Relaxed structures from a DFT study of the Σ57 (227)[1-10] symmetric tilt grain boundary in fcc Ir

They can include metastable forms and reference structures, such as a clean host or a free molecule. Learned potentials proposed many of the starting structures, and made any amorphous part.

One form of the boundary (Ir126), relaxed in r2SCAN:
126
Lattice="2.7188 0 0 0 20.5266 0 0 0 32.4839" pbc="T T T"
Ir 0 12.867 0.044
Ir 1.359 17.388 0.034
Ir 1.359 8.382 0.351
Ir 0 3.861 0.693
Ir 1.359 19.897 1.047
Ir 0 15.395 1.184
Ir 1.359 10.893 1.321
Ir 0 6.402 1.676
Ir 1.359 1.881 2.017
Ir 1.359 13.402 2.334
Ir 0 17.923 2.325
Ir 0 8.926 2.63
Ir 1.359 4.42 2.976
Ir 0 20.415 3.34
Ir 0 11.421 3.593
Ir 1.359 15.952 3.557
Ir 1.359 6.97 3.949
Ir 0 2.424 4.297
Ir 0 13.922 4.57
Ir 1.359 18.418 4.685
Ir 1.359 9.459 4.921
Ir 0 5.021 5.227
Ir 1.359 0.457 5.613
Ir 1.359 11.984 5.844
Ir 0 16.434 5.966
Ir 0 7.564 6.248
Ir 1.359 3.086 6.521
Ir 0 18.974 6.978
Ir 0 13.943 7.133
Ir 0 10.049 7.183
Ir 1.359 5.63 7.523
Ir 0 1.172 7.816
Ir 1.359 15.883 8.271
Ir 1.359 12.031 8.522
Ir 0 3.72 8.794
Ir 0 7.444 8.98
Ir 1.359 19.842 9.147
Ir 1.359 9.578 9.463
Ir 0 17.707 9.63
Ir 0 13.984 9.817
Ir 1.359 1.768 10.089
Ir 1.359 5.62 10.34
Ir 0 11.435 10.794
Ir 1.359 15.893 11.088
Ir 0 20.312 11.428
Ir 0 3.679 11.478
Ir 0 8.711 11.633
Ir 1.359 13.349 12.09
Ir 0 17.828 12.362
Ir 0 6.171 12.645
Ir 1.359 1.721 12.767
Ir 1.359 10.72 12.998
Ir 0 15.284 13.383
Ir 1.359 19.723 13.69
Ir 1.359 8.154 13.926
Ir 0 3.659 14.04
Ir 0 12.687 14.314
Ir 1.359 17.233 14.661
Ir 0 1.157 15.018
Ir 1.359 5.689 15.054
Ir 0 10.152 15.271
Ir 1.359 14.683 15.635
Ir 0 19.19 15.98
Ir 1.359 3.139 16.276
Ir 0 7.66 16.286
Ir 1.359 12.144 16.593
Ir 0 16.666 16.935
Ir 1.359 0.63 17.289
Ir 0 5.132 17.426
Ir 1.359 9.633 17.563
Ir 0 14.124 17.918
Ir 1.359 18.646 18.259
Ir 0 2.603 18.567
Ir 1.359 7.124 18.576
Ir 0 11.6 18.872
Ir 1.359 16.107 19.218
Ir 0 0.112 19.582
Ir 1.359 4.575 19.799
Ir 0 9.106 19.835
Ir 1.359 13.557 20.191
Ir 0 18.103 20.539
Ir 0 6.604 20.812
Ir 1.359 2.109 20.927
Ir 1.359 11.067 21.163
Ir 0 15.506 21.469
Ir 1.359 20.07 21.855
Ir 1.359 8.542 22.086
Ir 0 4.092 22.208
Ir 0 12.962 22.49
Ir 1.359 17.441 22.762
Ir 0 1.552 23.22
Ir 0 6.584 23.375
Ir 0 10.477 23.425
Ir 1.359 14.896 23.765
Ir 0 19.354 24.058
Ir 1.359 4.644 24.513
Ir 1.359 8.496 24.764
Ir 0 16.806 25.036
Ir 0 13.083 25.222
Ir 1.359 0.685 25.389
Ir 1.359 10.948 25.705
Ir 0 2.819 25.872
Ir 0 6.543 26.059
Ir 1.359 18.759 26.331
Ir 1.359 14.907 26.582
Ir 0 9.091 27.036
Ir 1.359 4.633 27.329
Ir 0 0.214 27.67
Ir 0 16.847 27.72
Ir 0 11.815 27.875
Ir 1.359 7.178 28.332
Ir 0 2.699 28.604
Ir 0 14.356 28.887
Ir 1.359 18.805 29.009
Ir 1.359 9.807 29.24
Ir 0 5.242 29.625
Ir 1.359 0.804 29.932
Ir 1.359 12.372 30.168
Ir 0 16.868 30.282
Ir 0 7.84 30.556
Ir 1.359 3.294 30.903
Ir 1.359 14.838 31.296
Ir 0 19.369 31.259
Ir 0 10.375 31.513
Ir 1.359 5.844 31.877
Ir 0 1.337 32.222

One form of the boundary (Ir126), relaxed in r2SCAN:
126
Lattice="2.7188 0 0 0 20.5266 0 0 0 32.6078" pbc="T T T"
Ir 2.039 17.7 0.337
Ir 0.68 13.222 0.53
Ir 2.039 8.668 0.593
Ir 0.68 4.152 0.689
Ir 2.039 20.197 1.21
Ir 2.039 11.222 1.731
Ir 0.68 15.795 1.658
Ir 0.68 6.656 1.78
Ir 2.039 2.187 1.923
Ir 2.039 13.727 2.849
Ir 0.68 18.393 2.84
Ir 2.039 4.619 2.932
Ir 0.68 9.168 2.866
Ir 2.039 0.119 3.821
Ir 2.039 16.243 4.029
Ir 0.68 2.44 4.14
Ir 2.039 7.155 4.07
Ir 0.68 11.661 4.069
Ir 0.68 5.107 5.082
Ir 2.039 9.621 5.124
Ir 0.68 14.192 5.133
Ir 0.68 19.155 5.558
Ir 2.039 3.111 6.282
Ir 0.68 7.528 6.377
Ir 2.039 12.04 6.398
Ir 0.68 16.564 6.449
Ir 2.039 0.531 6.928
Ir 0.68 5.028 7.615
Ir 2.039 9.479 7.696
Ir 0.68 13.989 7.727
Ir 2.039 18.482 7.824
Ir 0.68 2.435 8.415
Ir 2.039 7.004 8.696
Ir 0.68 11.491 8.749
Ir 2.039 15.988 8.858
Ir 0.68 20.455 9.23
Ir 2.039 4.443 9.783
Ir 0.68 8.974 9.943
Ir 2.039 13.477 9.999
Ir 0.68 17.96 10.166
Ir 2.039 1.92 10.676
Ir 0.68 6.438 11
Ir 2.039 10.967 11.105
Ir 0.68 15.47 11.206
Ir 2.039 19.942 11.502
Ir 0.68 3.9 12.03
Ir 2.039 8.416 12.218
Ir 0.68 12.94 12.305
Ir 2.039 17.445 12.475
Ir 0.68 1.396 12.951
Ir 2.039 5.884 13.288
Ir 0.68 10.398 13.41
Ir 2.039 14.924 13.512
Ir 0.68 19.421 13.791
Ir 2.039 3.366 14.324
Ir 0.68 7.863 14.519
Ir 2.039 12.385 14.604
Ir 0.68 16.918 14.745
Ir 2.039 0.881 15.242
Ir 0.68 5.335 15.602
Ir 2.039 9.851 15.72
Ir 0.68 14.385 15.795
Ir 2.039 18.916 16.052
Ir 0.68 2.826 16.641
Ir 2.039 7.305 16.834
Ir 0.68 11.859 16.897
Ir 2.039 16.374 16.993
Ir 0.68 0.329 17.514
Ir 2.039 4.731 17.962
Ir 0.68 9.305 18.035
Ir 2.039 13.87 18.084
Ir 0.68 18.34 18.227
Ir 2.039 2.134 19.144
Ir 0.68 6.799 19.153
Ir 2.039 11.358 19.17
Ir 0.68 15.908 19.236
Ir 0.68 20.408 20.125
Ir 0.68 4.284 20.333
Ir 2.039 8.865 20.373
Ir 0.68 13.371 20.374
Ir 2.039 18.086 20.444
Ir 2.039 6.335 21.437
Ir 0.68 10.906 21.428
Ir 2.039 15.42 21.386
Ir 2.039 1.371 21.862
Ir 0.68 17.416 22.586
Ir 0.68 8.486 22.702
Ir 2.039 12.999 22.681
Ir 2.039 3.963 22.753
Ir 0.68 19.996 23.232
Ir 2.039 15.499 23.919
Ir 2.039 6.538 24.03
Ir 0.68 11.047 24
Ir 0.68 2.045 24.128
Ir 2.039 18.092 24.719
Ir 0.68 13.523 24.999
Ir 2.039 9.035 25.053
Ir 0.68 4.539 25.162
Ir 2.039 0.071 25.534
Ir 0.68 16.083 26.087
Ir 2.039 11.553 26.247
Ir 0.68 7.05 26.303
Ir 2.039 2.567 26.47
Ir 0.68 18.607 26.98
Ir 2.039 14.088 27.304
Ir 0.68 9.559 27.409
Ir 2.039 5.056 27.51
Ir 0.68 0.584 27.806
Ir 2.039 16.627 28.334
Ir 0.68 12.111 28.521
Ir 2.039 7.587 28.609
Ir 0.68 3.082 28.779
Ir 2.039 19.131 29.255
Ir 0.68 14.642 29.592
Ir 2.039 10.128 29.714
Ir 0.68 5.603 29.816
Ir 2.039 1.105 30.095
Ir 0.68 17.161 30.628
Ir 2.039 12.663 30.823
Ir 0.68 8.141 30.908
Ir 2.039 3.609 31.049
Ir 0.68 19.646 31.546
Ir 2.039 15.192 31.906
Ir 0.68 10.675 32.024
Ir 2.039 6.142 32.098
Ir 0.68 1.611 32.356

One form of the boundary (Ir130), relaxed in r2SCAN:
130
Lattice="2.7188 0 0 0 20.5266 0 0 0 33.5729" pbc="T T T"
Ir 1.359 9.021 0.327
Ir 0 4.49 0.518
Ir 1.359 20.499 0.706
Ir 0 16 0.964
Ir 1.359 11.519 1.274
Ir 0 7.018 1.539
Ir 1.359 2.517 1.797
Ir 0 18.527 1.967
Ir 1.359 14.017 2.263
Ir 0 9.544 2.67
Ir 1.359 5.016 2.804
Ir 0 0.528 2.992
Ir 1.359 16.557 3.261
Ir 0 12.012 3.577
Ir 1.359 7.554 3.778
Ir 0 3.07 4.089
Ir 1.359 19.1 4.235
Ir 0 14.599 4.521
Ir 0 5.571 5.036
Ir 1.359 10.04 5.1
Ir 1.359 1.107 5.32
Ir 0 17.169 5.527
Ir 1.359 12.616 5.778
Ir 1.359 7.535 6.366
Ir 0 19.671 6.538
Ir 0 2.905 6.798
Ir 1.359 15.231 6.79
Ir 1.359 5.048 7.286
Ir 0 9.511 7.467
Ir 1.359 17.709 7.816
Ir 0 13.257 7.861
Ir 1.359 1.044 8.119
Ir 0 6.906 8.623
Ir 1.359 11.281 8.984
Ir 0 15.649 9.15
Ir 0 19.611 9.225
Ir 0 4.196 9.47
Ir 1.359 8.805 9.881
Ir 0 1.622 10.411
Ir 0 13.189 10.389
Ir 1.359 17.637 10.494
Ir 1.359 6.154 10.844
Ir 0 10.679 11.253
Ir 1.359 15.155 11.499
Ir 1.359 3.587 11.758
Ir 0 19.614 11.778
Ir 0 8.105 12.146
Ir 1.359 12.622 12.591
Ir 1.359 1.115 12.816
Ir 0 17.118 12.771
Ir 0 5.569 13.127
Ir 1.359 10.082 13.499
Ir 0 14.613 13.787
Ir 1.359 19.113 14.021
Ir 0 3.083 14.125
Ir 1.359 7.559 14.436
Ir 0 12.058 14.835
Ir 1.359 16.588 15.037
Ir 0 0.588 15.185
Ir 1.359 5.052 15.442
Ir 0 9.537 15.78
Ir 1.359 14.053 16.057
Ir 0 18.56 16.302
Ir 1.359 2.552 16.452
Ir 0 7.029 16.742
Ir 1.359 11.506 17.114
Ir 0 16.037 17.304
Ir 1.359 0.028 17.493
Ir 0 4.526 17.75
Ir 1.359 9.007 18.061
Ir 0 13.509 18.325
Ir 1.359 18.01 18.584
Ir 0 2 18.754
Ir 1.359 6.51 19.049
Ir 0 10.982 19.456
Ir 1.359 15.51 19.591
Ir 0 19.998 19.779
Ir 1.359 3.969 20.048
Ir 0 8.514 20.364
Ir 1.359 12.973 20.564
Ir 0 17.457 20.876
Ir 1.359 1.427 21.021
Ir 0 5.927 21.307
Ir 0 14.955 21.822
Ir 1.359 10.487 21.886
Ir 1.359 19.42 22.106
Ir 0 3.357 22.314
Ir 1.359 7.91 22.565
Ir 1.359 12.992 23.152
Ir 0 0.856 23.324
Ir 1.359 5.295 23.576
Ir 0 17.621 23.584
Ir 1.359 15.479 24.073
Ir 0 11.016 24.253
Ir 1.359 2.818 24.602
Ir 0 7.269 24.647
Ir 1.359 19.482 24.905
Ir 0 13.621 25.41
Ir 1.359 9.245 25.77
Ir 0 4.877 25.937
Ir 0 0.916 26.011
Ir 0 16.331 26.257
Ir 1.359 11.722 26.667
Ir 0 7.338 27.176
Ir 0 18.904 27.198
Ir 1.359 2.889 27.281
Ir 1.359 14.372 27.63
Ir 0 9.847 28.039
Ir 1.359 5.372 28.285
Ir 1.359 16.94 28.544
Ir 0 0.913 28.565
Ir 0 12.421 28.932
Ir 1.359 7.904 29.377
Ir 0 3.408 29.557
Ir 1.359 19.411 29.603
Ir 0 14.957 29.914
Ir 1.359 10.445 30.285
Ir 0 5.914 30.574
Ir 1.359 1.414 30.807
Ir 0 17.444 30.911
Ir 1.359 12.967 31.223
Ir 0 8.468 31.621
Ir 1.359 3.939 31.823
Ir 0 19.939 31.972
Ir 1.359 15.474 32.229
Ir 0 10.99 32.567
Ir 1.359 6.474 32.844
Ir 0 1.967 33.089
Ir 1.359 17.974 33.239
Ir 0 13.497 33.529

The cleaved cell (Ir126), relaxed in r2SCAN:
126
Lattice="2.7188 0 0 0 20.5266 0 0 0 45.4839" pbc="T T F"
Ir 1.36 9.217 6.394
Ir 0.001 13.83 6.603
Ir 0.001 11.212 7.342
Ir 1.36 6.415 7.414
Ir 1.36 15.753 7.765
Ir 0.001 4.129 8.062
Ir 0.001 20.39 8.147
Ir 0.001 8.598 8.482
Ir 1.36 13.172 8.711
Ir 0.001 17.783 8.894
Ir 1.36 1.914 9.056
Ir 0.001 6.184 9.634
Ir 1.36 10.678 9.691
Ir 0.001 15.231 10.002
Ir 1.36 19.739 10.266
Ir 0.001 3.68 10.603
Ir 1.36 8.162 10.779
Ir 0.001 12.675 10.974
Ir 1.36 17.22 11.226
Ir 0.001 1.184 11.546
Ir 1.36 5.656 11.876
Ir 0.001 10.176 11.972
Ir 1.36 14.678 12.247
Ir 0.001 19.182 12.532
Ir 1.36 3.145 12.845
Ir 0.001 7.654 13.07
Ir 1.36 12.168 13.282
Ir 0.001 16.676 13.527
Ir 1.36 0.638 13.832
Ir 0.001 5.096 14.166
Ir 1.36 9.644 14.266
Ir 0.001 14.143 14.556
Ir 1.36 18.652 14.851
Ir 0.001 2.601 15.177
Ir 1.36 7.11 15.317
Ir 0.001 11.614 15.547
Ir 1.36 16.122 15.821
Ir 0.001 0.109 16.146
Ir 1.36 4.556 16.496
Ir 0.001 9.108 16.535
Ir 1.36 13.575 16.835
Ir 0.001 18.11 17.142
Ir 1.36 2.096 17.532
Ir 0.001 6.586 17.532
Ir 1.36 11.079 17.832
Ir 0.001 15.527 18.087
Ir 1.36 20.069 18.448
Ir 1.36 8.556 18.781
Ir 0.001 4.068 18.888
Ir 0.001 12.991 19.119
Ir 1.36 17.455 19.372
Ir 0.001 1.52 19.818
Ir 0.001 6.604 20.08
Ir 0.001 10.511 20.106
Ir 1.36 14.924 20.385
Ir 0.001 19.361 20.669
Ir 1.36 4.648 21.183
Ir 1.36 8.527 21.453
Ir 0.001 16.815 21.658
Ir 0.001 13.095 21.831
Ir 1.36 0.695 21.998
Ir 1.36 10.985 22.394
Ir 0.001 2.812 22.541
Ir 0.001 6.566 22.74
Ir 1.36 18.772 22.946
Ir 1.36 14.904 23.217
Ir 0.001 9.124 23.722
Ir 1.36 4.652 23.979
Ir 0.001 0.236 24.287
Ir 0.001 16.856 24.336
Ir 0.001 11.823 24.572
Ir 1.36 7.202 24.998
Ir 0.001 2.718 25.255
Ir 0.001 14.37 25.541
Ir 1.36 18.816 25.625
Ir 1.36 9.832 25.929
Ir 0.001 5.261 26.271
Ir 1.36 0.81 26.557
Ir 1.36 12.392 26.867
Ir 0.001 16.866 26.898
Ir 0.001 7.868 27.22
Ir 1.36 3.305 27.538
Ir 1.36 14.846 27.948
Ir 0.001 19.372 27.879
Ir 0.001 10.404 28.21
Ir 1.36 5.862 28.511
Ir 0.001 1.347 28.844
Ir 1.36 17.386 29.134
Ir 0.001 12.892 29.254
Ir 1.36 8.403 29.508
Ir 0.001 3.881 29.811
Ir 1.36 19.907 30.14
Ir 0.001 15.394 30.31
Ir 1.36 10.917 30.513
Ir 0.001 6.42 30.777
Ir 1.36 1.903 31.115
Ir 0.001 17.927 31.417
Ir 1.36 13.425 31.572
Ir 0.001 8.937 31.789
Ir 1.36 4.433 32.087
Ir 0.001 20.449 32.411
Ir 1.36 15.925 32.648
Ir 0.001 11.441 32.818
Ir 1.36 6.954 33.062
Ir 0.001 2.44 33.4
Ir 1.36 18.48 33.736
Ir 0.001 13.952 33.877
Ir 1.36 9.469 34.082
Ir 0.001 4.99 34.348
Ir 1.36 0.468 34.706
Ir 0.001 16.486 34.905
Ir 1.36 11.917 35.098
Ir 0.001 7.484 35.266
Ir 1.36 3.093 35.626
Ir 0.001 19.056 36.024
Ir 0.001 9.847 36.449
Ir 0.001 13.634 36.654
Ir 1.36 5.612 36.758
Ir 0.001 1.15 36.917
Ir 1.36 15.778 36.989
Ir 1.36 11.678 37.707
Ir 0.001 7.683 37.771
Ir 0.001 3.636 37.9
Ir 0.001 17.628 38.197
Ir 1.36 19.808 38.287
Ir 1.36 1.738 39.089

The cleaved cell (Ir126), relaxed in r2SCAN:
126
Lattice="2.7188 0 0 0 20.5266 0 0 0 45.4839" pbc="T T F"
Ir 0.001 7.252 6.962
Ir 1.36 11.865 6.959
Ir 0.001 4.574 7.239
Ir 1.36 20.46 7.531
Ir 1.36 9.317 7.666
Ir 1.36 2.433 7.952
Ir 0.001 13.807 8.1
Ir 0.001 18.234 8.158
Ir 1.36 6.198 8.935
Ir 0.001 11.249 9.081
Ir 1.36 15.907 9.145
Ir 0.001 3.882 9.715
Ir 0.001 20.299 9.736
Ir 0.001 8.612 9.953
Ir 1.36 13.283 10.35
Ir 0.001 17.756 10.655
Ir 1.36 1.775 10.848
Ir 0.001 6.115 11.214
Ir 1.36 10.655 11.288
Ir 0.001 15.262 11.542
Ir 1.36 19.745 11.954
Ir 0.001 3.677 12.295
Ir 1.36 8.162 12.299
Ir 0.001 12.657 12.572
Ir 1.36 17.218 12.888
Ir 0.001 1.169 13.209
Ir 1.36 5.638 13.49
Ir 0.001 10.139 13.597
Ir 1.36 14.671 13.838
Ir 0.001 19.166 14.238
Ir 1.36 3.118 14.542
Ir 0.001 7.65 14.63
Ir 1.36 12.141 14.87
Ir 0.001 16.644 15.187
Ir 1.36 0.615 15.503
Ir 0.001 5.09 15.795
Ir 1.36 9.626 15.881
Ir 0.001 14.123 16.149
Ir 1.36 18.621 16.506
Ir 0.001 2.579 16.832
Ir 1.36 7.105 16.907
Ir 0.001 11.594 17.154
Ir 1.36 16.09 17.47
Ir 0.001 0.088 17.814
Ir 1.36 4.541 18.128
Ir 0.001 9.094 18.145
Ir 1.36 13.548 18.441
Ir 0.001 18.085 18.785
Ir 0.001 6.584 19.135
Ir 1.36 2.075 19.183
Ir 1.36 11.055 19.447
Ir 0.001 15.493 19.722
Ir 1.36 20.045 20.097
Ir 1.36 8.531 20.399
Ir 0.001 4.054 20.511
Ir 0.001 12.96 20.737
Ir 1.36 17.424 21.012
Ir 0.001 1.51 21.474
Ir 0.001 6.563 21.69
Ir 0.001 10.483 21.723
Ir 1.36 14.884 22.019
Ir 0.001 19.339 22.304
Ir 1.36 4.615 22.815
Ir 1.36 8.478 23.071
Ir 0.001 16.787 23.279
Ir 0.001 13.041 23.455
Ir 1.36 0.668 23.644
Ir 1.36 10.927 24.013
Ir 0.001 2.788 24.181
Ir 0.001 6.521 24.366
Ir 1.36 18.74 24.576
Ir 1.36 14.873 24.821
Ir 0.001 9.066 25.345
Ir 1.36 4.617 25.627
Ir 0.001 0.205 25.928
Ir 0.001 16.817 25.949
Ir 0.001 11.746 26.194
Ir 1.36 7.155 26.644
Ir 0.001 2.687 26.903
Ir 0.001 14.292 27.12
Ir 1.36 18.778 27.245
Ir 1.36 9.765 27.563
Ir 0.001 5.222 27.928
Ir 1.36 0.779 28.193
Ir 1.36 12.319 28.475
Ir 0.001 16.816 28.498
Ir 0.001 7.803 28.874
Ir 1.36 3.269 29.19
Ir 1.36 14.783 29.511
Ir 0.001 19.338 29.49
Ir 0.001 10.331 29.859
Ir 1.36 5.816 30.196
Ir 0.001 1.316 30.495
Ir 1.36 17.347 30.722
Ir 0.001 12.824 30.823
Ir 1.36 8.349 31.159
Ir 0.001 3.84 31.461
Ir 1.36 19.869 31.748
Ir 0.001 15.319 31.833
Ir 1.36 10.856 32.167
Ir 0.001 6.363 32.494
Ir 1.36 1.863 32.782
Ir 0.001 17.886 32.988
Ir 1.36 13.373 33.144
Ir 0.001 8.883 33.468
Ir 1.36 4.378 33.775
Ir 0.001 20.395 34.048
Ir 1.36 15.876 34.138
Ir 0.001 11.422 34.448
Ir 1.36 6.927 34.78
Ir 0.001 2.376 35.066
Ir 1.36 18.38 35.279
Ir 0.001 13.889 35.383
Ir 1.36 9.457 35.714
Ir 0.001 4.883 36.022
Ir 1.36 0.309 36.315
Ir 0.001 16.386 36.367
Ir 1.36 12.105 36.939
Ir 0.001 7.544 37.155
Ir 1.36 2.955 37.418
Ir 0.001 18.864 37.655
Ir 0.001 10.065 37.859
Ir 0.001 14.293 37.911
Ir 1.36 5.56 38.125
Ir 0.001 0.969 38.42
Ir 1.36 16.637 38.525
